Relaxed point defects in Ba6La2IrAl3O15 (Cmc21)

Each is one defect in a periodic cell, named by the atoms that it adds and removes. Nearby atoms may have rearranged, and its site needn't be the most stable one. Unless it was free, the lattice is the bulk crystal's, which may come from another functional.

O in place of one Al atom (Al11Ba24Ir4La8O61, charge -5), loosely relaxed in r2SCAN:
108
Lattice="-11.6663 0 0 -5.8332 -10.289 0 0 0 14.1492" pbc="T T T"
O -9.836 -9.465 0.172
O -13.455 -9.344 0.175
O -8.416 -6.985 0.257
O -10.206 -4.316 0.331
O -13.046 -4.111 0.323
O -14.833 -6.873 0.406
O -5.843 -1.916 1.132
Al -8.851 -8.424 1.168
O -7.224 -4.391 1.176
Al -11.592 -3.758 1.235
Ba -2.996 -1.791 1.245
Al -14.373 -8.35 1.255
Ba -5.769 -6.783 1.38
Ba -8.674 -1.839 1.625
O -3.995 -4.242 1.694
O -11.53 -2.094 1.755
O -7.511 -9.252 1.931
O -15.809 -9.107 1.895
Ba -11.563 -9.855 2.28
O -9.96 -7.74 2.438
La -9.049 -5.429 2.418
O -13.215 -7.68 2.455
La -14.061 -5.331 2.627
O -11.58 -4.941 2.561
Ba -5.892 -3.408 3.367
Ir -11.574 -6.843 3.629
O -7.601 -0.447 3.556
Ba -11.446 -0.193 3.645
O -8.801 -3.719 3.749
O -4.176 -1.133 3.681
O -7.166 -6.276 3.853
O -4.234 -6.21 3.996
O -2.352 -3.38 4.13
O -8.868 -0.745 4.265
Ba -8.785 -8.593 4.767
Ba -14.425 -8.515 4.778
O -11.542 -8.5 4.759
Al -5.733 -6.642 4.796
O -10.114 -6.087 4.823
Al -3.095 -1.936 4.784
O -13.007 -6.054 4.874
Ba -11.409 -3.525 4.913
O -5.713 -8.302 5.302
O -1.97 -0.793 5.434
Ba -5.974 -0.539 5.843
La -8.291 -4.877 5.885
O -7.207 -2.837 5.974
O -4.155 -2.67 6.046
O -10.603 -1.406 6.013
O -5.779 -5.449 6.114
La -3.214 -4.943 6.067
Ba -11.604 -6.93 6.941
Ba -6.115 -10.089 7.112
Ir -5.749 -3.57 7.206
O -13.5 -9.419 7.323
O -9.931 -9.429 7.335
O -8.46 -6.932 7.341
O -14.804 -6.866 7.435
O -13.107 -4.136 7.423
O -10.199 -4.204 7.461
Ba -8.839 -1.715 7.869
Al -14.445 -8.346 8.313
Al -9.015 -8.301 8.289
O -7.283 -4.323 8.328
Al -11.667 -3.689 8.314
O -5.809 -1.849 8.258
Ba -3.067 -1.746 8.328
Ba -5.834 -6.729 8.45
O -4.252 -4.295 8.486
O -11.758 -2.074 8.938
O -15.887 -9.073 8.966
O -7.727 -9.018 9.178
Ba -11.71 -9.862 9.463
O -10.135 -7.549 9.46
La -9.109 -5.27 9.545
O -13.358 -7.688 9.59
La -14.196 -5.331 9.657
O -11.676 -4.874 9.655
Ba -5.925 -3.321 10.44
Ba -0.187 -0.031 10.502
Ir -11.693 -6.772 10.692
O -4.036 -0.911 10.818
O -7.239 -6.089 10.913
O -9.02 -3.326 10.854
O -7.641 -0.836 10.88
O -4.349 -6.226 10.965
O -2.584 -3.381 11.001
Al -8.813 -1.795 11.744
Ba -14.546 -8.569 11.842
O -11.649 -8.46 11.811
Al -5.83 -6.618 11.84
O -10.177 -5.969 11.811
Ba -8.879 -8.481 11.854
O -13.147 -6.008 11.936
Al -3.077 -1.923 11.859
Ba -11.672 -3.508 11.956
O -10.233 -0.88 12.124
O -5.875 -8.279 12.359
O -1.715 -1.105 12.576
Ba -5.989 -0.605 13.028
La -8.249 -4.71 13.131
O -4.127 -2.617 13.109
O -5.764 -5.53 13.213
La -3.318 -4.932 13.247
O -8.32 -2.343 13.3
Ba -11.621 -6.909 13.976
Ba -17.433 -10.258 14.132
Ir -5.757 -3.593 14.101

O in place of one Al atom (Al11Ba24Ir4La8O61, charge -2, atomic moments summing to 0.9 μB), loosely relaxed in r2SCAN:
108
Lattice="-11.6663 0 0 -5.8332 -10.289 0 0 0 14.1492" pbc="T T T"
Ba -5.831 -10.17 0.003
Ir -5.833 -3.498 0.04
O -13.557 -9.515 0.255
O -9.771 -9.519 0.263
O -14.792 -6.914 0.26
O -8.544 -6.915 0.26
O -13.109 -4.047 0.258
O -10.223 -4.046 0.258
Al -14.416 -8.347 1.217
Al -8.914 -8.347 1.222
O -7.319 -4.274 1.189
O -4.343 -4.276 1.185
Al -11.666 -3.613 1.182
O -5.831 -1.866 1.223
Ba -3.011 -1.74 1.247
Ba -8.652 -1.74 1.258
Ba -5.831 -6.737 1.658
O -11.664 -1.963 1.77
O -15.834 -9.036 1.985
O -7.494 -9.028 1.991
Ba -11.664 -9.87 2.404
O -13.245 -7.635 2.382
O -10.083 -7.638 2.389
La -14.169 -5.284 2.435
La -9.159 -5.288 2.435
O -11.665 -4.838 2.494
Ba -5.829 -3.656 3.461
Ba -5.836 -10.239 3.644
Ir -11.665 -6.748 3.58
O -7.494 -5.902 3.757
O -4.168 -5.911 3.751
O -9.014 -3.305 3.79
O -2.646 -3.304 3.783
O -7.737 -0.725 3.84
O -3.924 -0.722 3.832
Ba -14.435 -8.478 4.72
Ba -8.896 -8.48 4.733
O -11.664 -8.394 4.735
O -13.095 -5.95 4.797
O -10.234 -5.952 4.794
Al -8.581 -1.924 4.779
Al -3.078 -1.92 4.77
Ba -11.666 -3.493 4.889
O -6.564 -8.423 5.644
O -5.095 -8.44 5.628
O -9.98 -1.313 5.61
O -1.673 -1.302 5.589
La -8.272 -5.065 5.866
La -3.396 -5.059 5.855
Ba -5.832 -0.388 5.912
O -7.405 -2.659 5.959
O -4.245 -2.652 5.956
O -5.832 -5.099 6.077
Ba -11.665 -6.833 6.945
Ba -11.662 -0.099 7.147
Ir -5.833 -3.448 7.183
O -13.465 -9.428 7.334
O -9.859 -9.446 7.344
O -13.147 -4.14 7.431
O -10.192 -4.142 7.428
O -14.774 -6.833 7.457
O -8.572 -6.846 7.451
Ba -5.84 -6.902 8.119
Al -14.406 -8.342 8.306
Al -8.928 -8.349 8.314
O -4.419 -4.253 8.347
Al -11.668 -3.727 8.298
Ba -8.675 -1.772 8.276
O -5.843 -1.824 8.314
Ba -2.994 -1.767 8.264
O -7.262 -4.261 8.352
O -15.796 -9.099 9.042
O -11.666 -2.115 8.968
O -7.532 -9.09 9.053
Ba -11.669 -9.816 9.491
La -14.225 -5.323 9.526
La -9.108 -5.327 9.52
O -13.31 -7.642 9.566
O -10.025 -7.647 9.57
O -11.668 -4.943 9.601
Ba -5.84 -3.427 10.527
Ba -11.667 -0.041 10.587
Ir -11.666 -6.781 10.7
O -3.999 -0.811 10.85
O -8.988 -3.361 10.902
O -2.678 -3.361 10.896
O -7.671 -0.808 10.861
O -7.297 -6.114 10.955
O -4.371 -6.115 10.954
Ba -14.503 -8.546 11.83
Ba -8.832 -8.544 11.841
Al -5.834 -6.595 11.818
Al -8.597 -1.91 11.835
Al -3.073 -1.909 11.825
O -11.667 -8.422 11.879
O -13.145 -5.968 11.852
O -10.186 -5.968 11.85
Ba -11.667 -3.477 11.897
O -5.834 -8.27 12.303
O -9.997 -1.138 12.539
O -1.671 -1.136 12.53
Ba -5.835 -0.44 13.018
La -8.359 -4.962 13.086
La -3.309 -4.964 13.079
O -7.485 -2.624 13.059
O -4.183 -2.625 13.052
O -5.834 -5.427 13.175
Ba -11.664 -6.831 14.013

O in place of one Al atom (Al11Ba24Ir4La8O61, charge -4, atomic moments summing to 1 μB), loosely relaxed in r2SCAN:
108
Lattice="-11.6663 0 0 -5.8332 -10.289 0 0 0 14.1492" pbc="T T T"
Ba -5.863 -10.232 0.008
Ir -5.778 -3.552 0.062
O -9.82 -9.484 0.206
O -13.476 -9.417 0.211
O -8.419 -6.99 0.263
O -14.795 -6.903 0.314
O -10.205 -4.23 0.283
O -13.079 -4.093 0.327
Al -14.388 -8.353 1.23
Al -8.864 -8.416 1.198
O -7.286 -4.363 1.205
Al -11.607 -3.726 1.209
O -5.838 -1.874 1.202
Ba -3.031 -1.787 1.292
Ba -5.762 -6.763 1.393
O -4.142 -4.36 1.466
Ba -8.679 -1.778 1.46
O -11.548 -2.072 1.755
O -15.842 -9.066 1.878
O -7.536 -9.236 1.985
Ba -11.587 -9.826 2.308
O -9.987 -7.709 2.432
O -13.249 -7.637 2.431
La -9.065 -5.402 2.446
O -11.6 -4.939 2.511
La -14.106 -5.304 2.567
Ba -6.007 -3.352 3.43
O -7.629 -0.5 3.518
Ir -11.601 -6.817 3.615
O -4.199 -1.071 3.709
Ba -11.457 -0.172 3.656
O -8.809 -3.724 3.779
O -7.181 -6.262 3.866
O -4.253 -6.18 3.952
O -2.438 -3.349 4.001
O -8.918 -0.749 4.186
Ba -8.799 -8.602 4.751
Ba -14.432 -8.512 4.763
O -11.579 -8.475 4.752
Al -5.734 -6.629 4.79
O -10.133 -6.079 4.818
O -13.04 -6.01 4.835
Al -3.116 -1.92 4.772
Ba -11.426 -3.5 4.885
O -5.695 -8.285 5.305
O -1.945 -0.819 5.413
La -8.297 -4.903 5.911
Ba -5.958 -0.525 5.853
O -7.199 -2.85 5.97
O -4.144 -2.667 6.047
O -5.758 -5.437 6.109
La -3.204 -4.929 6.053
O -10.623 -1.413 6.062
Ba -11.603 -6.923 6.929
Ba -6.124 -10.085 7.113
Ir -5.745 -3.564 7.202
O -13.492 -9.404 7.313
O -9.918 -9.444 7.336
O -8.405 -6.981 7.404
O -14.773 -6.836 7.431
O -13.098 -4.103 7.412
O -10.187 -4.213 7.458
Ba -8.825 -1.706 7.865
Al -8.987 -8.361 8.33
Al -14.426 -8.323 8.304
O -7.276 -4.324 8.335
Al -11.653 -3.686 8.313
O -5.81 -1.851 8.269
Ba -3.055 -1.729 8.34
Ba -5.805 -6.717 8.444
O -4.266 -4.29 8.496
O -15.884 -9.019 8.951
O -11.725 -2.089 8.995
O -7.739 -9.171 9.232
Ba -11.732 -9.865 9.468
O -10.111 -7.585 9.486
La -9.104 -5.298 9.541
O -13.333 -7.668 9.582
La -14.183 -5.317 9.627
O -11.666 -4.906 9.631
Ba -5.926 -3.317 10.448
Ba -11.664 -0.028 10.543
Ir -11.669 -6.784 10.702
O -4.134 -0.974 10.838
O -7.232 -6.115 10.938
O -9 -3.374 10.884
O -7.747 -0.753 10.874
O -4.328 -6.19 10.995
O -2.607 -3.401 11.039
Ba -8.857 -8.563 11.835
O -11.642 -8.46 11.836
O -10.157 -5.991 11.836
Al -8.743 -1.858 11.779
Ba -14.494 -8.535 11.875
Al -5.807 -6.608 11.859
O -13.126 -6.01 11.928
Ba -11.665 -3.5 11.929
Al -3.1 -1.924 11.867
O -5.822 -8.271 12.375
O -10.208 -1.124 12.378
O -1.744 -1.039 12.503
Ba -5.925 -0.542 13.017
La -8.296 -4.861 13.115
O -5.781 -5.473 13.214
La -3.289 -4.939 13.189
O -4.122 -2.616 13.158
O -7.862 -2.478 13.154
Ba -11.615 -6.899 13.998

O in place of one Ir atom (Al12Ba24Ir3La8O61, charge -3), loosely relaxed in r2SCAN:
108
Lattice="-11.6663 0 0 -5.8332 -10.289 0 0 0 14.1492" pbc="T T T"
O -9.739 -9.502 0.207
O -13.417 -9.41 0.203
O -14.869 -6.98 0.292
O -8.459 -6.975 0.274
O -13.058 -4.185 0.325
O -10.188 -4.243 0.33
Ba -3.078 -1.799 1.049
Ba -8.686 -1.512 0.996
Al -14.382 -8.376 1.218
Al -8.89 -8.38 1.232
Al -11.616 -3.709 1.214
O -5.647 -1.699 1.215
O -7.244 -4.592 1.264
O -4.097 -4.412 1.317
Ba -5.78 -6.77 1.419
O -11.581 -2.016 1.64
O -15.759 -9.201 1.919
O -7.488 -9.096 2.008
O -7.862 -3.565 2.11
Ba -11.654 -9.85 2.402
O -10.035 -7.688 2.45
O -13.308 -7.669 2.472
La -14.127 -5.339 2.521
La -9.187 -5.337 2.618
O -11.651 -4.848 2.611
Ba -5.624 -3.3 3.129
Ba -11.641 -0.162 3.467
Ir -11.669 -6.818 3.646
O -7.695 -0.88 3.78
O -3.955 -0.811 3.822
O -7.314 -6.172 3.945
O -4.347 -6.185 3.923
O -2.609 -3.4 3.927
O -9.267 -3.463 4.247
Ba -14.497 -8.618 4.761
Ba -8.815 -8.574 4.752
O -11.68 -8.466 4.778
Al -5.829 -6.595 4.782
Al -8.602 -1.944 4.814
Al -3.055 -1.933 4.783
O -10.191 -6.099 4.855
O -13.117 -6.036 4.858
Ba -11.714 -3.548 5.006
O -5.84 -8.282 5.234
O -1.653 -1.171 5.497
O -9.912 -1.019 5.543
Ba -5.824 -0.476 5.92
La -3.31 -4.988 6.043
La -8.347 -4.937 6.041
O -4.166 -2.651 6.015
O -5.81 -5.442 6.144
O -7.459 -2.62 6.051
Ba -5.83 -10.149 7.019
Ba -11.651 -6.941 6.967
Ir -5.819 -3.505 7.166
O -13.433 -9.403 7.317
O -9.824 -9.426 7.308
O -14.862 -6.913 7.418
O -8.472 -6.886 7.434
O -13.123 -4.197 7.42
O -10.214 -4.198 7.43
Al -14.396 -8.355 8.312
Al -8.906 -8.345 8.315
O -7.299 -4.276 8.345
O -4.35 -4.298 8.341
Al -11.67 -3.711 8.302
O -5.807 -1.848 8.302
Ba -8.685 -1.693 8.284
Ba -2.959 -1.716 8.256
Ba -5.829 -6.772 8.462
O -11.657 -2.006 8.624
O -15.791 -9.152 8.988
O -7.49 -9.093 8.998
Ba -11.647 -9.842 9.497
O -13.301 -7.637 9.548
O -10.027 -7.635 9.538
La -14.201 -5.297 9.598
La -9.141 -5.291 9.576
O -11.668 -4.888 9.637
Ba -5.838 -3.384 10.49
Ba -11.661 -0.168 10.51
O -2.405 -3.168 10.584
Ir -11.665 -6.774 10.7
O -9.243 -3.189 10.678
O -7.697 -0.784 10.783
O -3.87 -0.713 10.764
O -7.274 -6.067 10.912
O -4.401 -6.102 10.91
Al -8.692 -1.87 11.718
Al -2.947 -1.883 11.665
O -11.657 -8.449 11.846
Al -5.84 -6.64 11.794
O -10.16 -5.966 11.848
Ba -14.467 -8.561 11.854
Ba -8.848 -8.546 11.85
O -13.161 -5.953 11.858
Ba -11.681 -3.569 12.009
O -5.863 -8.343 12.147
O -1.594 -1.144 12.493
O -9.998 -1.001 12.51
O -4.019 -2.683 12.787
O -7.669 -2.669 12.892
Ba -5.792 -0.663 13.039
O -5.848 -5.61 13.202
La -8.236 -4.941 13.166
La -3.49 -4.921 13.269
Ba -11.646 -6.897 13.983
Ba -5.92 -10.128 14.073

Ba in place of one O atom (Al12Ba25Ir4La8O59, charge +2), relaxed in r2SCAN:
108
Lattice="-11.6663 0 0 -5.8332 -10.289 0 0 0 14.1492" pbc="T T T"
Ba -11.447 -1.18 0.059
O -13.351 -9.277 0.189
O -9.929 -9.254 0.179
Ir -5.616 -3.596 0.248
O -10.314 -3.839 0.336
O -15.051 -6.884 0.546
O -8.234 -6.878 0.469
O -13.234 -4.126 0.506
Al -14.428 -8.406 1.236
Al -8.87 -8.353 1.228
O -5.685 -1.87 1.271
Ba -8.392 -1.714 1.327
Ba -3.013 -1.649 1.318
O -7.286 -4.172 1.361
Al -11.732 -3.818 1.377
O -15.798 -9.437 1.66
O -7.497 -9.357 1.698
Ba -5.799 -6.152 1.836
O -11.823 -2.316 2.271
Ba -11.598 -9.785 2.422
O -9.907 -7.667 2.535
O -11.598 -5.101 2.519
O -13.382 -7.746 2.559
La -14.097 -5.428 2.63
La -9.113 -5.314 2.603
Ba -5.829 -10.266 3.498
Ba -5.82 -3.144 3.616
Ir -11.635 -6.853 3.655
O -2.776 -3.425 3.84
O -7.548 -0.894 3.781
O -3.988 -0.833 3.8
O -9.003 -3.364 3.922
O -7.277 -6.094 4.01
O -4.354 -6.143 4.01
O -11.649 -8.457 4.83
O -13.114 -6.007 4.786
O -10.177 -6.001 4.78
Al -8.564 -1.891 4.794
Al -3.051 -1.93 4.772
Ba -14.456 -8.602 4.902
Ba -8.831 -8.553 4.882
Al -5.827 -6.576 4.917
Ba -11.653 -3.455 4.859
O -5.863 -8.255 5.325
O -1.631 -1.182 5.442
O -9.92 -1.027 5.45
O -7.447 -2.599 6.015
O -4.16 -2.604 6.022
Ba -5.796 -0.402 5.984
La -8.361 -4.9 6.081
La -3.3 -4.93 6.077
O -5.815 -5.388 6.21
Ba -5.824 -10.194 7.048
Ba -11.647 -6.839 6.968
Ir -5.812 -3.454 7.174
O -13.47 -9.39 7.317
O -9.807 -9.388 7.315
O -14.882 -6.88 7.42
O -8.486 -6.828 7.397
O -13.117 -4.174 7.372
O -10.202 -4.065 7.378
Al -11.675 -3.66 8.244
Al -14.397 -8.317 8.314
Al -8.909 -8.275 8.297
O -7.309 -4.203 8.328
O -4.321 -4.21 8.34
O -5.806 -1.776 8.267
Ba -2.968 -1.669 8.293
Ba -8.661 -1.638 8.29
Ba -5.828 -6.777 8.501
O -11.79 -1.998 8.715
O -7.522 -9.048 8.985
O -15.756 -9.12 9.056
Ba -11.608 -9.792 9.441
O -13.257 -7.564 9.502
O -10.008 -7.546 9.526
La -14.199 -5.247 9.536
La -9.117 -5.18 9.564
O -11.661 -4.878 9.564
Ba -5.815 -3.206 10.445
Ba -0.099 -0.099 10.502
Ir -11.637 -6.747 10.689
O -9.303 -3.104 10.727
O -7.57 -0.8 10.781
O -4.357 -5.854 10.938
O -3.978 -0.836 10.931
O -7.273 -5.532 11.019
O -2.548 -3.342 10.992
O -6.047 -8.011 11.646
Ba -14.428 -8.615 11.69
Al -5.863 -6.288 11.684
Al -8.689 -1.77 11.704
Ba -8.913 -8.576 11.77
O -11.651 -8.441 11.782
Ba -11.673 -3.664 11.848
O -13.134 -6.009 11.894
O -10.138 -5.954 11.898
Al -3.033 -1.922 11.913
O -9.945 -0.708 12.333
O -1.66 -1.086 12.628
O -7.791 -2.539 13.005
Ba -5.844 -0.511 13
La -3.264 -4.988 13.08
La -8.316 -4.812 13.2
O -4.083 -2.697 13.169
O -5.756 -5.594 13.331
Ba -5.851 -8.381 14
Ba -11.646 -7.033 13.98

Ba in place of one O atom (Al12Ba25Ir4La8O59, charge +4), loosely relaxed in r2SCAN:
108
Lattice="-11.6663 0 0 -5.8332 -10.289 0 0 0 14.1492" pbc="T T T"
Ba -5.824 -10.112 0.01
Ir -5.833 -3.363 0.059
O -14.879 -6.845 0.321
O -8.449 -6.848 0.323
O -13.112 -4.217 0.35
O -10.219 -4.222 0.349
O -13.828 -9.524 0.407
O -9.513 -9.521 0.41
Ba -5.83 -6.431 0.929
O -7.336 -4.173 1.223
O -4.328 -4.17 1.224
Al -11.664 -3.74 1.227
Ba -8.672 -1.73 1.211
Ba -2.991 -1.727 1.196
Al -14.586 -8.265 1.338
Al -8.744 -8.267 1.343
O -5.832 -1.761 1.256
O -11.662 -2.041 1.56
O -16.136 -8.707 2.208
O -7.195 -8.714 2.211
Ba -11.662 -9.782 2.398
O -13.323 -7.599 2.459
O -10.003 -7.6 2.465
La -14.266 -5.331 2.511
La -9.062 -5.333 2.515
O -11.665 -4.858 2.605
Al -5.829 -7.802 3.275
Ba -5.834 -3.299 3.34
Ir -11.664 -6.764 3.64
O -7.163 -6.434 3.618
O -4.492 -6.429 3.627
Ba -11.694 -0.582 3.58
O -7.692 -0.852 3.798
O -3.968 -0.853 3.794
O -8.977 -3.448 3.978
O -2.673 -3.443 3.977
O -11.665 -8.443 4.749
O -5.829 -8.654 4.839
Ba -14.457 -8.61 4.76
Ba -8.878 -8.606 4.772
O -13.135 -6.006 4.843
O -10.193 -6.007 4.845
Al -8.566 -1.945 4.824
Al -3.102 -1.947 4.824
Ba -11.663 -3.627 4.951
O -9.998 -1.264 5.552
O -1.683 -1.257 5.571
Ba -5.834 -6.405 5.789
Ba -5.836 -0.436 5.919
La -8.62 -4.84 6.113
La -3.043 -4.85 6.108
O -7.486 -2.637 6.096
O -4.187 -2.648 6.086
Ba -5.823 -10.223 7.036
Ba -11.665 -7.036 6.989
O -15.145 -7.019 7.21
O -8.194 -7.01 7.219
Ir -5.835 -3.531 7.204
O -13.512 -9.417 7.32
O -9.828 -9.41 7.324
O -13.099 -4.145 7.491
O -10.24 -4.146 7.488
O -5.834 -1.846 8.206
Al -14.484 -8.318 8.258
Al -8.85 -8.316 8.264
O -7.271 -4.391 8.3
O -4.405 -4.41 8.285
Ba -2.991 -1.592 8.338
Al -11.668 -3.636 8.387
Ba -8.674 -1.6 8.356
O -11.665 -1.959 8.814
Ba -5.832 -6.961 8.956
O -15.811 -9.109 9.086
O -7.52 -9.11 9.081
O -13.337 -7.508 9.413
O -9.996 -7.511 9.422
Ba -11.667 -9.757 9.492
La -14.193 -5.247 9.657
La -9.139 -5.249 9.66
O -11.667 -4.775 9.732
Ba -5.836 -3.279 10.56
Ir -11.666 -6.71 10.677
Ba -11.673 -0.093 10.651
O -7.626 -0.778 10.86
O -4.039 -0.778 10.85
O -7.315 -6.146 10.987
O -4.35 -6.143 10.987
O -8.974 -3.32 10.97
O -2.688 -3.319 10.966
O -11.668 -8.373 11.833
Ba -14.507 -8.503 11.859
Ba -8.828 -8.504 11.874
Al -5.833 -6.481 11.883
O -13.133 -5.951 11.865
O -10.201 -5.953 11.867
Al -8.57 -1.838 11.861
Al -3.097 -1.836 11.854
Ba -11.665 -3.412 12.05
O -5.831 -8.11 12.475
O -9.991 -1.113 12.565
O -1.678 -1.108 12.565
O -5.833 -5.086 12.955
La -8.434 -4.865 13.101
La -3.23 -4.866 13.102
O -7.451 -2.544 13.078
O -4.216 -2.543 13.071
Ba -5.836 -0.313 13.097
Ba -11.668 -6.798 14.052

Ba in place of one O atom (Al12Ba25Ir4La8O59, charge +1, atomic moments summing to 0.5 μB), loosely relaxed in r2SCAN:
108
Lattice="-11.6663 0 0 -5.8332 -10.289 0 0 0 14.1492" pbc="T T T"
Ba -11.304 -1.187 0.026
O -13.353 -9.315 0.2
O -9.974 -9.253 0.171
Ir -5.634 -3.607 0.176
O -8.284 -6.904 0.428
O -10.308 -3.865 0.355
O -15.015 -6.921 0.496
O -13.206 -4.169 0.505
Al -14.425 -8.428 1.232
Al -8.891 -8.374 1.215
O -5.688 -1.884 1.231
O -7.285 -4.204 1.327
Ba -2.986 -1.718 1.293
Al -11.72 -3.824 1.388
Ba -8.357 -1.753 1.415
O -15.812 -9.435 1.666
O -7.538 -9.411 1.67
Ba -5.663 -6.101 1.853
O -11.828 -2.304 2.248
Ba -11.581 -9.808 2.412
O -9.89 -7.691 2.55
O -13.369 -7.768 2.554
La -9.071 -5.349 2.58
O -11.564 -5.086 2.556
La -14.069 -5.43 2.657
Ba -5.86 -10.273 3.49
Ba -5.744 -3.153 3.601
Ir -11.611 -6.865 3.662
O -7.517 -0.879 3.812
O -3.976 -0.89 3.789
O -8.959 -3.368 3.896
O -7.244 -6.086 3.999
O -2.662 -3.453 3.961
O -4.302 -6.218 4.084
O -11.63 -8.474 4.832
O -13.078 -6.038 4.822
O -10.154 -6.01 4.786
Al -8.539 -1.9 4.789
Al -3.025 -1.938 4.804
Ba -14.442 -8.602 4.892
Ba -8.818 -8.557 4.905
Al -5.819 -6.591 4.93
Ba -11.63 -3.447 4.858
O -5.913 -8.267 5.337
O -9.92 -1.047 5.407
O -1.648 -1.128 5.488
O -7.453 -2.598 6.037
O -4.157 -2.606 6.038
Ba -5.795 -0.417 5.984
La -8.35 -4.893 6.069
La -3.288 -4.94 6.08
O -5.819 -5.39 6.216
Ba -17.426 -10.194 7.045
Ba -11.635 -6.841 6.981
Ir -5.808 -3.455 7.18
O -13.486 -9.406 7.323
O -9.85 -9.354 7.324
O -14.893 -6.89 7.426
O -8.524 -6.797 7.398
O -13.115 -4.181 7.379
O -10.202 -4.053 7.373
Al -11.675 -3.655 8.245
Al -14.403 -8.323 8.321
Al -8.921 -8.254 8.291
O -7.309 -4.2 8.332
O -4.32 -4.211 8.35
O -5.796 -1.774 8.276
Ba -2.952 -1.664 8.281
Ba -8.656 -1.639 8.296
Ba -5.831 -6.776 8.5
O -11.814 -1.991 8.697
O -7.497 -9.02 8.887
O -15.765 -9.11 9.076
Ba -11.606 -9.787 9.452
O -13.255 -7.567 9.495
O -9.996 -7.543 9.546
La -14.202 -5.249 9.544
La -9.119 -5.161 9.567
O -11.661 -4.877 9.561
Ba -5.793 -3.208 10.453
Ba -0.202 -0.082 10.491
Ir -11.642 -6.739 10.687
O -9.36 -3.049 10.654
O -7.556 -0.822 10.775
O -4.367 -5.88 10.94
O -2.545 -3.313 10.945
O -3.913 -0.783 10.933
O -7.264 -5.461 11.018
O -6.151 -7.989 11.644
Al -8.78 -1.707 11.649
Ba -14.461 -8.592 11.686
Al -5.888 -6.28 11.687
Ba -8.957 -8.529 11.824
O -11.678 -8.432 11.79
O -13.145 -5.991 11.878
O -10.147 -5.933 11.89
Ba -11.685 -3.669 11.861
Al -3.011 -1.911 11.91
O -10.014 -0.57 12.179
O -1.62 -1.152 12.679
Ba -5.899 -0.553 13.007
La -3.279 -4.991 13.115
O -4.085 -2.688 13.125
O -8.083 -2.429 13.066
La -8.289 -4.745 13.223
O -5.751 -5.628 13.341
Ba -5.922 -8.379 14.013
Ba -11.673 -7.024 13.992

Ba in place of one O atom (Al12Ba25Ir4La8O59, charge +3, atomic moments summing to 0.8 μB), loosely relaxed in r2SCAN:
108
Lattice="-11.6663 0 0 -5.8332 -10.289 0 0 0 14.1492" pbc="T T T"
Ba -5.822 -10.107 0.007
Ir -5.833 -3.359 0.064
O -14.879 -6.854 0.316
O -8.449 -6.857 0.32
O -13.804 -9.527 0.394
O -9.536 -9.524 0.398
O -13.114 -4.236 0.354
O -10.216 -4.242 0.353
Ba -5.83 -6.427 0.938
O -7.336 -4.173 1.227
O -4.329 -4.17 1.228
Al -11.663 -3.756 1.224
Ba -8.679 -1.727 1.211
Ba -2.985 -1.726 1.197
Al -14.582 -8.279 1.325
Al -8.748 -8.282 1.331
O -5.832 -1.758 1.258
O -11.658 -2.052 1.513
O -16.13 -8.778 2.158
O -7.201 -8.787 2.162
Ba -11.663 -9.788 2.406
O -13.327 -7.613 2.457
O -10.002 -7.615 2.463
La -14.271 -5.345 2.521
La -9.059 -5.348 2.522
O -11.664 -4.866 2.608
Al -5.83 -7.899 3.22
Ba -5.835 -3.291 3.348
O -7.166 -6.517 3.544
Ir -11.665 -6.775 3.646
O -4.493 -6.509 3.551
Ba -11.7 -0.679 3.589
O -7.702 -0.848 3.793
O -3.954 -0.845 3.788
O -8.976 -3.451 3.963
O -2.67 -3.442 3.962
O -5.825 -8.764 4.769
Ba -14.458 -8.622 4.756
Ba -8.88 -8.617 4.769
O -11.666 -8.455 4.757
O -13.153 -6.019 4.844
O -10.178 -6.02 4.846
Al -8.57 -1.951 4.814
Al -3.1 -1.951 4.816
Ba -11.662 -3.684 4.985
O -9.997 -1.286 5.565
O -1.69 -1.275 5.591
Ba -5.835 -6.481 5.722
Ba -5.838 -0.447 5.973
O -7.474 -2.629 6.066
O -4.205 -2.639 6.052
La -8.566 -4.826 6.154
La -3.1 -4.832 6.153
Ba -11.667 -7.028 6.988
Ba -5.821 -10.235 7.052
Ir -5.836 -3.56 7.118
O -15.16 -7.018 7.202
O -8.177 -7.013 7.21
O -13.526 -9.403 7.327
O -9.817 -9.395 7.332
O -13.09 -4.153 7.49
O -10.245 -4.154 7.489
Al -14.495 -8.3 8.265
Al -8.84 -8.298 8.271
O -7.325 -4.327 8.318
O -4.345 -4.334 8.31
O -5.83 -1.793 8.337
Ba -3.046 -1.604 8.349
Al -11.666 -3.627 8.39
Ba -8.616 -1.612 8.368
O -11.663 -1.953 8.826
Ba -5.832 -6.855 8.914
O -15.825 -9.068 9.103
O -7.507 -9.07 9.099
O -13.341 -7.482 9.409
O -9.992 -7.484 9.418
Ba -11.666 -9.734 9.514
La -14.196 -5.212 9.658
La -9.136 -5.216 9.661
O -11.666 -4.752 9.747
Ba -5.833 -3.262 10.511
Ba -11.672 -0.068 10.644
Ir -11.667 -6.688 10.683
O -7.648 -0.73 10.897
O -4.015 -0.727 10.891
O -7.314 -6.128 10.986
O -4.35 -6.125 10.986
O -8.977 -3.301 10.99
O -2.684 -3.299 10.988
Ba -14.508 -8.487 11.849
O -11.669 -8.35 11.846
Ba -8.827 -8.486 11.864
Al -5.832 -6.472 11.876
O -13.134 -5.937 11.874
O -10.2 -5.939 11.876
Al -8.573 -1.822 11.879
Al -3.093 -1.819 11.873
Ba -11.664 -3.393 12.06
O -5.831 -8.098 12.474
O -10.001 -1.115 12.584
O -1.667 -1.109 12.585
O -5.833 -5.088 12.965
La -8.426 -4.859 13.103
La -3.239 -4.861 13.105
O -7.456 -2.534 13.093
O -4.212 -2.533 13.087
Ba -5.837 -0.305 13.096
Ba -11.668 -6.801 14.054
